Relaxed point defects in BaSr2Sc2CuLiTe2O5 (I-4m2)

Each is one defect in a periodic cell, named by the atoms that it adds and removes. Nearby atoms may have rearranged, and its site needn't be the most stable one. Unless it was free, the lattice is the bulk crystal's, which may come from another functional.

Cu in place of one O atom (Ba9Cu10Li9O44Sc18Sr18Te18, charge -1), loosely relaxed in r2SCAN:
126
Lattice="12.5737 0 0 0 12.5737 0 6.2868 6.2868 14.1469" pbc="T T T"
Ba 6.283 2.093 0.007
Sc 4.179 4.194 1.998
Sc 8.393 4.194 1.997
Sc 12.571 4.387 2.027
Sc 4.203 8.383 1.979
Sc 8.368 8.382 1.978
Sc 12.572 8.385 1.968
Sc 12.573 12.369 2.004
Sc 4.175 12.572 1.994
Sc 8.394 12.572 1.993
Cu 12.574 2.091 2.195
O 2.116 8.382 2.217
O 10.455 8.383 2.219
O 4.194 2.097 2.283
O 8.376 2.096 2.285
O 2.102 4.238 2.26
O 6.285 4.188 2.254
O 10.468 4.239 2.261
O 4.21 6.292 2.267
O 8.361 6.292 2.267
O 6.285 8.38 2.268
O 4.211 10.474 2.263
O 8.36 10.473 2.261
O 2.099 12.523 2.254
O 10.47 12.522 2.257
O 6.285 12.578 2.253
O 12.574 6.387 2.356
O 12.572 10.38 2.379
Sr 6.283 2.096 3.737
Sr 6.286 6.285 3.73
Sr 6.286 10.481 3.725
Sr 2.117 6.322 3.761
Sr 10.453 6.323 3.76
Sr 2.116 10.448 3.759
Sr 10.453 10.448 3.76
Sr 2.189 2.096 3.897
Sr 10.377 2.094 3.9
Te 12.571 4.227 5.405
Te 12.576 12.536 5.416
Te 4.207 4.222 5.471
Te 8.364 4.224 5.47
Te 4.199 8.382 5.457
Te 8.373 8.384 5.461
Te 12.57 8.387 5.493
Te 4.209 12.544 5.47
Te 8.364 12.54 5.474
Cu 12.568 14.67 6.987
Li 6.285 4.212 7.102
Li 10.52 4.231 7.068
Li 14.622 4.232 7.068
Cu 12.569 6.246 7.092
Cu 4.19 6.304 7.107
Cu 8.382 6.304 7.109
Li 6.284 8.385 7.085
Li 10.478 8.382 7.101
Li 14.667 8.383 7.097
Cu 4.19 10.461 7.107
Cu 8.38 10.46 7.115
Cu 12.572 10.52 7.102
Li 10.518 12.535 7.073
Li 14.63 12.536 7.076
Li 6.284 12.552 7.102
Cu 4.187 14.669 7.069
Cu 8.378 14.67 7.066
Te 6.281 6.31 8.725
Te 10.465 6.297 8.744
Te 14.682 6.3 8.738
Te 6.28 10.456 8.732
Te 10.466 10.466 8.745
Te 14.682 10.464 8.742
Te 6.284 14.667 8.687
Te 10.486 14.671 8.675
Te 14.654 14.673 8.677
Sr 8.36 8.382 10.446
Sr 12.573 8.382 10.4
Sr 16.781 8.382 10.443
Sr 8.386 12.581 10.385
Sr 12.572 12.568 10.383
Sr 16.754 12.58 10.383
Sr 8.386 16.76 10.38
Sr 12.571 16.771 10.385
Sr 16.755 16.761 10.379
O 6.282 12.605 11.78
O 12.571 14.669 11.824
O 6.283 16.734 11.765
O 8.384 6.268 11.884
O 12.57 6.28 11.869
O 16.759 6.273 11.884
O 10.487 8.382 11.871
O 14.649 8.382 11.871
O 8.383 10.494 11.886
O 12.57 10.484 11.871
O 16.759 10.491 11.89
O 10.482 12.574 11.887
O 14.659 12.574 11.886
O 8.395 14.671 11.867
O 16.746 14.671 11.866
O 10.482 16.763 11.89
O 14.659 16.763 11.891
O 6.283 8.38 12.005
Sc 10.477 6.292 12.13
Sc 14.662 6.292 12.128
Sc 10.479 10.476 12.131
Sc 14.661 10.476 12.13
Sc 6.284 14.673 12.1
Sc 10.492 14.669 12.122
Sc 14.65 14.668 12.122
Sc 6.285 6.235 12.17
Sc 6.284 10.531 12.171
O 10.496 6.284 14.138
O 14.647 6.29 14.136
Ba 8.399 8.396 14.111
Ba 16.751 8.394 14.112
O 10.49 10.483 14.14
O 14.652 10.479 14.139
O 6.286 10.827 14.116
Ba 8.406 12.593 14.113
Ba 12.572 12.557 14.135
Ba 16.737 12.59 14.113
O 6.284 14.677 14.109
O 10.527 14.667 14.125
O 14.616 14.665 14.125
Ba 8.416 16.746 14.106
Ba 16.725 16.747 14.105
Ba 12.572 16.785 14.134
O 6.282 18.474 14.107

Cu in place of one O atom (Ba9Cu10Li9O44Sc18Sr18Te18, charge -3), loosely relaxed in r2SCAN:
126
Lattice="12.5737 0 0 0 12.5737 0 6.2868 6.2868 14.1469" pbc="T T T"
Ba 2.065 2.116 0.062
Ba 10.513 2.114 0.06
Sc 4.202 4.228 1.973
Sc 8.365 4.229 1.97
Sc 12.565 4.349 2.004
Sc 4.199 8.382 1.97
Sc 8.373 8.383 1.97
Sc 12.572 8.39 1.961
Sc 12.575 12.391 1.956
Sc 4.202 12.539 1.964
Sc 8.372 12.544 1.965
O 2.14 12.468 2.129
O 10.438 12.49 2.142
O 4.233 2.094 2.229
O 8.338 2.1 2.222
O 2.135 4.263 2.178
O 10.431 4.279 2.159
O 2.115 8.386 2.219
O 10.457 8.384 2.222
O 6.283 4.21 2.294
O 4.212 6.307 2.28
O 8.354 6.309 2.282
O 12.576 6.38 2.274
O 6.286 8.379 2.255
O 12.571 10.39 2.328
O 4.225 10.456 2.273
O 8.355 10.46 2.268
O 6.287 12.562 2.294
Cu 12.568 2.07 2.879
Sr 6.288 2.096 3.73
Sr 6.285 6.305 3.737
Sr 6.288 10.466 3.728
Sr 2.079 6.312 3.768
Sr 10.486 6.315 3.764
Sr 2.084 10.464 3.762
Sr 10.487 10.47 3.762
Sr 2.346 2.117 3.87
Sr 10.209 2.111 3.874
Te 12.572 4.051 5.109
Te 12.584 12.76 5.074
Te 4.196 4.25 5.503
Te 8.374 4.254 5.508
Te 4.185 8.384 5.476
Te 8.387 8.392 5.478
Te 12.567 8.397 5.48
Te 4.188 12.525 5.496
Te 8.379 12.522 5.503
Li 10.704 4.281 7.036
Li 14.442 4.285 7.039
Cu 12.577 6.118 7.05
Li 10.716 12.478 7.042
Li 14.426 12.481 7.043
Cu 12.569 14.646 7.031
Li 6.282 4.226 7.122
Li 6.283 8.388 7.095
Li 10.521 8.392 7.132
Li 14.62 8.389 7.13
Cu 12.569 10.684 7.12
Li 6.283 12.533 7.111
Cu 4.18 14.67 7.063
Cu 8.38 14.672 7.066
Cu 4.176 6.325 7.161
Cu 8.397 6.33 7.159
Cu 4.175 10.446 7.152
Cu 8.381 10.447 7.168
Te 10.487 14.669 8.645
Te 14.651 14.671 8.645
Te 6.281 14.661 8.695
Te 6.284 6.317 8.759
Te 10.433 6.332 8.818
Te 14.715 6.336 8.828
Te 10.405 10.425 8.842
Te 14.73 10.426 8.842
Te 6.275 10.452 8.766
Sr 12.571 12.545 10.292
Sr 12.573 16.782 10.309
Sr 12.574 8.384 10.399
Sr 8.392 12.565 10.39
Sr 16.749 12.564 10.39
Sr 8.398 16.77 10.375
Sr 16.747 16.771 10.376
Sr 8.365 8.377 10.483
Sr 16.777 8.379 10.486
O 12.572 6.274 11.846
O 6.281 12.591 11.849
O 8.39 14.67 11.84
O 12.571 14.664 11.831
O 16.753 14.671 11.841
O 6.285 16.744 11.801
O 8.383 6.255 11.926
O 16.765 6.256 11.934
O 10.491 8.378 11.947
O 8.374 10.497 11.938
O 12.57 10.486 11.86
O 10.48 12.578 11.877
O 14.662 12.579 11.875
O 10.482 16.752 11.878
O 14.659 16.753 11.881
O 6.282 8.371 11.984
O 14.644 8.38 11.953
O 16.767 10.497 11.953
Sc 6.288 6.256 12.142
Sc 10.481 6.289 12.111
Sc 14.665 6.29 12.111
Sc 10.476 10.475 12.113
Sc 14.664 10.475 12.114
Sc 6.285 14.675 12.099
Sc 10.49 14.663 12.099
Sc 14.653 14.665 12.099
Sc 6.285 10.5 12.16
Ba 12.567 8.379 14.123
O 10.528 10.526 14.129
O 14.602 10.529 14.128
O 6.296 10.594 14.127
Ba 8.391 12.568 14.115
Ba 12.571 12.572 14.066
Ba 16.751 12.569 14.113
O 6.283 14.697 14.098
O 10.499 14.662 14.112
O 14.647 14.659 14.112
Ba 8.419 16.769 14.102
Ba 12.574 16.767 14.075
Ba 16.73 16.771 14.097
O 6.291 18.664 14.1
O 10.556 18.809 14.122
O 14.592 18.813 14.123

Cu in place of one O atom (Ba9Cu10Li9O44Sc18Sr18Te18, charge +2, atomic moments summing to 0.3 μB), relaxed in r2SCAN:
126
Lattice="12.5737 0 0 0 12.5737 0 6.2868 6.2868 14.1469" pbc="T T T"
Sc 4.203 4.198 1.94
Sc 8.371 4.198 1.941
Sc 4.203 8.383 1.929
Sc 8.372 8.383 1.929
Sc 12.575 8.383 1.931
Sc 4.203 12.568 1.94
Sc 8.37 12.568 1.94
Sc 12.574 4.325 1.967
Sc 12.573 12.441 1.969
O 4.229 2.097 2.203
O 8.346 2.097 2.204
O 2.067 4.126 2.221
O 10.507 4.127 2.222
O 6.287 4.208 2.186
O 4.183 6.286 2.201
O 8.392 6.286 2.201
O 12.575 6.306 2.205
O 2.098 8.383 2.189
O 6.287 8.383 2.185
O 10.476 8.383 2.187
O 4.182 10.481 2.201
O 8.392 10.481 2.201
O 12.574 10.46 2.208
O 2.067 12.641 2.221
O 6.287 12.559 2.186
O 10.506 12.639 2.221
Sr 2.266 2.096 3.703
Sr 6.286 2.097 3.687
Sr 10.308 2.097 3.703
Sr 2.15 6.33 3.673
Sr 6.287 6.296 3.683
Sr 10.424 6.331 3.674
Sr 2.15 10.437 3.674
Sr 10.423 10.436 3.674
Sr 6.287 10.471 3.683
Te 12.574 4.446 5.322
Te 12.574 12.325 5.323
Te 4.195 4.22 5.386
Te 8.376 4.219 5.385
Te 4.2 8.384 5.395
Te 8.371 8.381 5.397
Te 12.574 8.383 5.409
Te 4.197 12.548 5.384
Te 8.373 12.549 5.384
Cu 12.574 14.672 5.723
Cu 4.27 14.669 6.925
Cu 8.301 14.67 6.926
Li 6.286 4.209 7.039
Li 10.473 4.202 7.031
Li 14.673 4.202 7.033
Cu 4.197 6.301 7.048
Cu 8.375 6.299 7.049
Li 6.285 8.382 7.039
Li 10.456 8.381 7.043
Li 14.691 8.384 7.044
Cu 4.196 10.466 7.046
Cu 8.374 10.466 7.044
Li 6.285 12.556 7.039
Li 10.471 12.565 7.031
Li 14.675 12.564 7.032
Cu 12.573 6.392 7.175
Cu 12.574 10.376 7.174
Cu 12.575 14.664 8.028
Te 6.286 6.292 8.678
Te 10.456 6.282 8.694
Te 14.69 6.285 8.693
Te 6.287 10.472 8.675
Te 10.456 10.481 8.689
Te 14.689 10.482 8.695
Te 6.285 14.669 8.662
Te 10.276 14.671 8.722
Te 14.871 14.669 8.724
Sr 8.37 8.382 10.369
Sr 12.573 8.383 10.373
Sr 16.776 8.382 10.368
Sr 8.348 12.543 10.394
Sr 12.573 12.542 10.416
Sr 16.799 12.542 10.395
Sr 8.348 16.796 10.396
Sr 12.573 16.796 10.415
Sr 16.798 16.796 10.395
O 12.574 6.293 11.847
O 12.573 10.473 11.848
O 12.573 14.669 11.807
O 8.377 6.294 11.86
O 16.769 6.294 11.86
O 6.285 8.382 11.862
O 10.472 8.383 11.867
O 14.675 8.383 11.867
O 8.377 10.472 11.859
O 16.769 10.472 11.859
O 6.286 12.563 11.896
O 10.469 12.571 11.862
O 14.675 12.571 11.862
O 8.376 14.67 11.854
O 16.77 14.67 11.854
O 6.286 16.776 11.896
O 10.47 16.767 11.863
O 14.675 16.767 11.864
Sc 6.286 6.307 12.136
Sc 10.477 6.293 12.097
Sc 14.67 6.293 12.098
Sc 6.286 10.458 12.135
Sc 10.477 10.473 12.097
Sc 14.67 10.473 12.098
Sc 6.286 14.67 12.109
Sc 10.478 14.669 12.083
Sc 14.669 14.669 12.084
O 10.473 6.284 14.099
O 14.674 6.283 14.099
O 6.286 6.351 14.143
Ba 8.432 8.382 14.053
Ba 12.573 8.383 14.093
Ba 16.715 8.382 14.055
O 6.286 10.412 14.142
O 10.472 10.482 14.099
O 14.675 10.483 14.099
Ba 8.411 12.591 14.058
Ba 12.574 12.568 14.092
Ba 16.736 12.591 14.058
O 6.287 14.67 14.099
O 10.48 14.669 14.085
O 14.667 14.669 14.085
Ba 8.411 16.748 14.058
Ba 16.736 16.748 14.058
Ba 12.574 16.77 14.092

Cu in place of one O atom (Ba9Cu10Li9O44Sc18Sr18Te18, charge -2, atomic moments summing to 0.6 μB), loosely relaxed in r2SCAN:
126
Lattice="12.5737 0 0 0 12.5737 0 6.2868 6.2868 14.1469" pbc="T T T"
Ba 2.059 2.103 0.047
Ba 10.515 2.105 0.043
Sc 4.192 4.211 1.983
Sc 8.377 4.212 1.981
Sc 12.57 4.353 2.011
Sc 4.198 8.382 1.976
Sc 8.374 8.382 1.975
Sc 12.571 8.387 1.964
Sc 12.573 12.38 1.957
Sc 4.19 12.553 1.976
Sc 8.382 12.555 1.976
O 8.356 2.097 2.249
O 2.129 4.255 2.219
O 10.439 4.264 2.21
O 2.115 8.384 2.218
O 6.286 8.379 2.248
O 10.456 8.382 2.219
O 2.129 12.481 2.168
O 10.445 12.493 2.177
O 4.214 2.094 2.251
O 6.284 4.199 2.274
O 4.214 6.3 2.272
O 8.354 6.302 2.271
O 12.574 6.385 2.305
O 4.222 10.462 2.266
O 8.353 10.464 2.262
O 6.287 12.568 2.27
O 12.571 10.379 2.351
Cu 12.573 2.068 2.723
Sr 6.285 2.093 3.73
Sr 6.286 6.298 3.729
Sr 6.286 10.474 3.724
Sr 10.47 10.46 3.749
Sr 2.1 6.32 3.752
Sr 10.469 6.321 3.752
Sr 2.1 10.459 3.75
Sr 2.31 2.119 3.924
Sr 10.26 2.116 3.919
Te 12.57 4.175 5.294
Te 12.573 12.646 5.252
Te 4.207 4.238 5.495
Te 8.366 4.243 5.495
Te 4.189 8.387 5.466
Te 8.381 8.392 5.469
Te 12.57 8.396 5.488
Te 4.197 12.535 5.488
Te 8.373 12.535 5.483
Li 10.619 12.508 7.048
Cu 12.569 14.673 6.984
Li 6.285 4.218 7.12
Li 10.597 4.255 7.052
Li 14.546 4.255 7.051
Cu 12.569 6.177 7.06
Cu 4.181 6.32 7.136
Cu 8.39 6.324 7.136
Li 6.284 8.39 7.09
Li 10.499 8.39 7.112
Li 14.643 8.391 7.11
Cu 4.182 10.454 7.134
Cu 8.383 10.457 7.139
Cu 12.57 10.626 7.075
Li 6.286 12.544 7.104
Li 14.524 12.507 7.051
Cu 4.184 14.669 7.072
Cu 8.382 14.67 7.066
Te 6.282 6.314 8.745
Te 6.286 14.661 8.698
Te 10.494 14.668 8.661
Te 14.645 14.669 8.663
Te 10.46 6.312 8.772
Te 14.683 6.311 8.769
Te 6.28 10.463 8.75
Te 10.446 10.453 8.782
Te 14.696 10.452 8.783
Sr 12.572 8.384 10.398
Sr 8.391 12.571 10.39
Sr 12.57 12.56 10.351
Sr 16.751 12.571 10.39
Sr 8.394 16.761 10.379
Sr 12.571 16.769 10.364
Sr 16.748 16.761 10.378
Sr 8.371 8.383 10.462
Sr 16.77 8.383 10.462
O 6.283 12.592 11.836
O 12.572 14.664 11.842
O 16.752 14.669 11.85
O 6.283 16.741 11.796
O 8.386 6.262 11.887
O 12.571 6.274 11.852
O 16.757 6.263 11.889
O 10.494 8.379 11.904
O 14.64 8.379 11.907
O 8.38 10.496 11.9
O 12.57 10.486 11.864
O 16.762 10.494 11.908
O 10.479 12.575 11.881
O 14.661 12.575 11.879
O 8.392 14.668 11.85
O 10.48 16.755 11.883
O 14.661 16.756 11.885
O 6.282 8.374 11.961
Sc 6.285 6.255 12.129
Sc 10.478 6.293 12.122
Sc 14.662 6.293 12.122
Sc 10.476 10.471 12.127
Sc 14.664 10.471 12.127
Sc 6.285 14.672 12.1
Sc 10.487 14.663 12.113
Sc 14.656 14.664 12.113
Sc 6.285 10.501 12.152
Ba 12.571 8.379 14.135
O 10.511 10.507 14.135
O 14.628 10.506 14.133
O 6.289 10.632 14.117
Ba 8.386 12.568 14.122
Ba 12.571 12.566 14.103
Ba 16.757 12.567 14.119
O 6.284 14.69 14.1
O 10.497 14.664 14.12
O 14.648 14.663 14.119
Ba 8.409 16.763 14.103
Ba 12.572 16.772 14.106
Ba 16.736 16.764 14.101
O 6.286 18.649 14.087
O 10.531 18.828 14.128
O 14.617 18.832 14.127

Cu in place of one Te atom (Ba9Cu10Li9O45Sc18Sr18Te17, charge -1), loosely relaxed in r2SCAN:
126
Lattice="12.5737 0 0 0 12.5737 0 6.2868 6.2868 14.1469" pbc="T T T"
Ba 2.073 2.079 0.01
Ba 10.5 2.078 0.005
Ba 10.476 6.286 0.001
Ba 2.073 10.494 0.014
Ba 10.5 10.495 0.012
Sc 4.183 4.186 1.996
Sc 8.39 4.186 1.997
Sc 12.573 4.199 1.987
Sc 4.184 8.387 1.995
Sc 8.39 8.387 1.997
Sc 12.574 8.374 1.985
Sc 4.2 12.573 1.979
Sc 8.373 12.572 1.98
Sc 12.575 12.572 2.068
O 12.574 2.114 2.169
O 2.096 4.188 2.231
O 6.286 4.184 2.242
O 10.477 4.184 2.231
O 12.575 6.286 2.238
O 2.097 8.383 2.234
O 6.287 8.383 2.245
O 10.478 8.386 2.235
O 12.575 10.458 2.167
O 2.118 12.575 2.162
O 10.455 12.577 2.162
O 4.195 2.093 2.263
O 8.38 2.092 2.262
O 4.186 6.286 2.261
O 8.384 6.286 2.263
O 4.194 10.481 2.261
O 8.382 10.481 2.262
O 6.286 12.575 2.265
Sr 2.048 2.052 3.721
Sr 6.287 2.099 3.732
Sr 10.526 2.051 3.723
Sr 2.072 6.283 3.738
Sr 6.284 6.282 3.721
Sr 10.499 6.283 3.731
Sr 2.047 10.527 3.717
Sr 6.288 10.476 3.723
Sr 10.527 10.53 3.719
Cu 12.574 12.575 5.272
Te 12.576 4.107 5.403
Te 4.179 4.181 5.417
Te 8.393 4.182 5.423
Te 4.178 8.389 5.422
Te 8.394 8.392 5.423
Te 12.571 8.46 5.402
Te 4.145 12.578 5.423
Te 8.427 12.579 5.422
Li 6.284 4.193 7.049
Cu 8.387 6.286 7.049
Cu 12.57 6.285 6.968
Li 6.285 8.379 7.047
Li 10.51 4.157 7.051
Li 14.637 4.159 7.051
Cu 4.18 6.284 7.051
Li 10.508 8.415 7.052
Li 14.635 8.414 7.053
Cu 4.187 10.478 7.065
Cu 8.38 10.479 7.063
Li 6.285 12.575 7.052
Li 10.439 12.575 7.102
Li 14.706 12.575 7.102
Cu 4.19 14.672 7.066
Cu 8.381 14.672 7.069
Cu 12.572 11.355 7.411
Cu 12.573 13.798 7.409
Te 6.287 6.288 8.691
Te 10.487 6.291 8.663
Te 14.649 6.286 8.667
Te 6.287 10.47 8.686
Te 10.449 10.459 8.74
Te 14.689 10.458 8.74
Te 6.287 14.673 8.69
Te 10.454 14.687 8.74
Te 14.695 14.692 8.738
Sr 8.382 8.375 10.409
Sr 12.572 8.392 10.392
Sr 16.763 8.376 10.41
Sr 8.382 12.575 10.4
Sr 12.574 12.576 10.411
Sr 16.764 12.577 10.396
Sr 8.381 16.77 10.405
Sr 12.574 16.753 10.386
Sr 16.762 16.765 10.405
O 12.574 6.285 11.832
O 8.386 6.285 11.87
O 16.76 6.282 11.866
O 6.286 8.382 11.885
O 10.478 8.379 11.885
O 14.665 8.378 11.886
O 8.379 10.477 11.88
O 12.573 10.476 11.878
O 16.768 10.48 11.879
O 6.284 12.572 11.871
O 10.473 12.573 11.911
O 14.673 12.573 11.912
O 8.378 14.671 11.881
O 12.573 14.673 11.88
O 16.766 14.67 11.881
O 6.285 16.764 11.885
O 10.48 16.769 11.886
O 14.664 16.768 11.885
Sc 10.486 6.288 12.131
Sc 14.66 6.287 12.132
Sc 6.286 10.48 12.135
Sc 10.472 10.474 12.135
Sc 14.674 10.473 12.137
Sc 6.285 14.666 12.134
Sc 10.471 14.674 12.135
Sc 14.674 14.674 12.136
Sc 6.286 6.286 12.155
O 6.285 6.288 14.134
O 10.519 6.286 14.127
O 14.629 6.286 14.128
Ba 12.573 8.393 14.118
O 6.286 10.501 14.127
O 10.484 10.472 14.14
O 14.663 10.472 14.141
Ba 8.382 12.573 14.143
Ba 12.574 12.574 14.14
O 6.286 14.643 14.125
O 10.484 14.674 14.139
O 14.664 14.675 14.141
Ba 12.574 16.753 14.126

Cu in place of one Te atom (Ba9Cu10Li9O45Sc18Sr18Te17, charge -3), relaxed in r2SCAN:
126
Lattice="12.5737 0 0 0 12.5737 0 6.2868 6.2868 14.1469" pbc="T T T"
Ba 6.287 2.104 0.011
O 4.207 4.187 0.013
O 8.367 4.187 0.014
Ba 6.286 6.286 0.001
O 4.208 8.384 0.014
O 8.367 8.385 0.015
Ba 6.287 10.469 0.008
O 4.256 12.575 0.007
O 8.322 12.574 0.007
Ba 2.051 2.069 0.052
Ba 10.523 2.068 0.054
Ba 2.053 10.505 0.053
Ba 10.521 10.505 0.055
Sc 4.184 4.173 2.018
Sc 8.39 4.173 2.019
Sc 12.574 4.208 1.984
Sc 4.184 8.4 2.019
Sc 8.39 8.4 2.02
Sc 12.574 8.366 1.982
Sc 4.191 12.574 2.014
Sc 8.383 12.574 2.016
O 12.575 2.137 2.105
O 12.574 10.438 2.103
O 2.126 12.572 2.14
O 10.448 12.572 2.145
Sc 12.574 12.573 2.11
O 2.098 4.203 2.229
O 10.476 4.203 2.229
O 12.575 6.288 2.19
O 2.098 8.372 2.227
O 10.475 8.371 2.23
O 4.202 2.092 2.279
O 8.371 2.092 2.279
O 6.287 4.182 2.279
O 4.205 6.286 2.278
O 8.37 6.287 2.279
O 6.287 8.391 2.28
O 4.204 10.482 2.275
O 8.37 10.482 2.278
O 6.287 12.572 2.313
Sr 2.098 6.289 3.72
Sr 6.287 6.288 3.743
Sr 10.476 6.287 3.722
Sr 1.983 2.052 3.787
Sr 6.286 2.079 3.762
Sr 10.591 2.051 3.787
Sr 1.985 10.525 3.791
Sr 6.286 10.494 3.765
Sr 10.589 10.523 3.789
Cu 12.573 12.576 5.044
Te 12.577 4.297 5.352
Te 12.571 8.278 5.354
Te 4.17 8.397 5.449
Te 4.174 4.179 5.451
Te 8.403 4.176 5.451
Te 8.4 8.397 5.455
Te 4.081 12.575 5.493
Te 8.491 12.572 5.495
Cu 12.575 10.693 6.537
Cu 12.564 14.453 6.535
Li 6.286 12.574 7.045
Li 10.936 12.572 6.989
Li 14.204 12.576 6.988
Li 10.552 4.127 7.068
Li 14.598 4.131 7.069
Li 6.287 4.183 7.069
Cu 4.182 6.288 7.059
Cu 8.383 6.286 7.06
Cu 12.57 6.287 7.076
Li 6.283 8.39 7.069
Li 10.548 8.443 7.071
Li 14.597 8.444 7.069
Cu 4.15 10.486 7.123
Cu 8.424 10.486 7.13
Cu 4.149 14.661 7.126
Cu 8.425 14.659 7.129
Te 6.282 6.287 8.703
Te 10.472 6.285 8.694
Te 14.668 6.289 8.695
Te 6.285 10.482 8.712
Te 6.287 14.666 8.712
Te 10.486 10.475 8.769
Te 14.663 10.477 8.766
Te 10.487 14.671 8.768
Te 14.659 14.673 8.766
Sr 8.395 8.389 10.423
Sr 12.573 8.39 10.406
Sr 16.749 8.389 10.42
Sr 8.407 12.573 10.39
Sr 12.574 12.572 10.373
Sr 16.738 12.573 10.39
Sr 8.394 16.757 10.421
Sr 12.572 16.758 10.41
Sr 16.75 16.758 10.421
O 8.394 6.286 11.881
O 12.573 6.288 11.856
O 16.751 6.285 11.876
O 6.284 8.388 11.881
O 10.485 8.375 11.919
O 14.659 8.375 11.919
O 8.38 10.483 11.906
O 12.573 10.476 11.906
O 16.765 10.482 11.905
O 6.284 12.573 11.856
O 10.481 12.573 11.926
O 14.663 12.573 11.926
O 8.38 14.663 11.907
O 12.573 14.669 11.905
O 16.764 14.664 11.904
O 6.285 16.757 11.884
O 10.483 16.77 11.923
O 14.66 16.769 11.921
Sc 6.286 6.285 12.147
Sc 6.285 10.485 12.133
Sc 10.475 10.473 12.146
Sc 14.671 10.473 12.147
Sc 6.285 14.662 12.134
Sc 10.474 14.673 12.147
Sc 14.671 14.673 12.148
Sc 10.485 6.287 12.159
Sc 14.66 6.287 12.158
O 6.283 6.291 14.109
O 6.285 10.519 14.121
Ba 8.381 12.573 14.135
Ba 16.765 12.572 14.134
O 6.284 14.625 14.121

Cu in place of one Te atom (Ba9Cu10Li9O45Sc18Sr18Te17, charge -2, atomic moments summing to 0.4 μB), loosely relaxed in r2SCAN:
126
Lattice="12.5737 0 0 0 12.5737 0 6.2868 6.2868 14.1469" pbc="T T T"
Ba 2.068 2.077 0.038
Ba 10.505 2.077 0.03
O 8.368 4.186 -0.001
Ba 2.091 6.288 0.003
Ba 10.481 6.286 0.005
O 8.369 8.386 -0.001
Ba 2.07 10.495 0.033
Ba 10.502 10.496 0.031
Sc 4.181 4.181 2.001
Sc 8.392 4.182 2.001
Sc 12.574 4.201 1.99
Sc 4.182 8.391 2.001
Sc 8.392 8.39 2.002
Sc 12.574 8.373 1.99
Sc 4.195 12.574 1.992
Sc 8.378 12.573 1.994
O 12.573 2.122 2.132
O 12.574 10.453 2.132
Sc 12.575 12.573 2.098
O 2.098 4.191 2.224
O 10.476 4.187 2.224
O 12.576 6.287 2.185
O 2.098 8.385 2.223
O 10.476 8.386 2.226
O 2.12 12.571 2.16
O 10.453 12.573 2.161
O 4.195 2.093 2.267
O 8.381 2.092 2.266
O 6.287 4.185 2.252
O 4.198 6.286 2.261
O 8.377 6.286 2.263
O 6.287 8.387 2.255
O 4.194 10.481 2.266
O 8.381 10.481 2.268
O 6.286 12.573 2.271
Sr 6.287 2.095 3.725
Sr 2.082 6.289 3.72
Sr 6.287 6.286 3.719
Sr 10.492 6.287 3.718
Sr 6.287 10.479 3.727
Sr 2.007 2.044 3.755
Sr 10.565 2.043 3.76
Sr 2.007 10.529 3.761
Sr 10.565 10.532 3.761
Cu 12.575 12.574 5.192
Te 4.176 4.181 5.427
Te 8.396 4.181 5.431
Te 12.571 4.205 5.35
Te 4.176 8.391 5.43
Te 8.396 8.392 5.434
Te 12.574 8.375 5.353
Te 4.153 12.576 5.429
Te 8.422 12.58 5.434
Li 10.546 4.136 7.045
Li 14.6 4.14 7.044
Cu 12.571 6.288 6.968
Li 10.543 8.434 7.047
Li 14.601 8.435 7.046
Li 10.513 12.576 7.032
Li 14.633 12.573 7.03
Li 6.285 4.19 7.054
Cu 4.177 6.286 7.053
Cu 8.391 6.285 7.053
Li 6.284 8.384 7.053
Cu 4.178 10.481 7.083
Cu 8.39 10.482 7.085
Li 6.285 12.575 7.06
Cu 4.18 14.669 7.084
Cu 8.391 14.67 7.089
Cu 12.572 11.282 7.232
Cu 12.572 13.867 7.231
Te 6.287 6.288 8.69
Te 10.491 6.288 8.668
Te 14.648 6.287 8.669
Te 6.285 10.479 8.702
Te 6.285 14.669 8.706
Te 14.693 14.686 8.75
Te 10.453 10.464 8.753
Te 14.686 10.461 8.753
Te 10.455 14.683 8.752
Sr 8.387 8.379 10.417
Sr 12.571 8.391 10.395
Sr 16.76 8.38 10.422
Sr 8.387 12.57 10.407
Sr 12.572 12.573 10.368
Sr 16.758 12.572 10.406
Sr 8.386 16.769 10.421
Sr 12.572 16.756 10.394
Sr 16.758 16.765 10.423
O 12.574 6.287 11.844
O 8.389 6.288 11.875
O 16.757 6.285 11.872
O 6.287 8.381 11.888
O 10.482 8.376 11.893
O 14.659 8.376 11.893
O 8.379 10.477 11.891
O 12.573 10.475 11.881
O 16.767 10.479 11.892
O 6.284 12.572 11.879
O 10.474 12.572 11.916
O 14.67 12.573 11.916
O 8.378 14.666 11.891
O 12.573 14.672 11.881
O 16.766 14.665 11.89
O 6.285 16.763 11.889
O 10.484 16.769 11.895
O 14.658 16.769 11.893
Sc 10.485 6.286 12.143
Sc 14.662 6.286 12.145
Sc 6.285 10.478 12.137
Sc 10.474 10.475 12.138
Sc 14.672 10.474 12.139
Sc 6.285 14.669 12.138
Sc 10.473 14.672 12.139
Sc 14.671 14.672 12.14
Sc 6.286 6.285 12.157
O 6.284 6.288 14.132
O 10.525 6.287 14.136
O 14.623 6.286 14.138
Ba 12.573 8.393 14.134
O 6.287 10.498 14.124
O 10.491 10.472 14.145
Ba 12.572 12.574 14.128
O 6.285 14.648 14.124
O 10.492 14.673 14.145
Ba 12.574 16.752 14.136
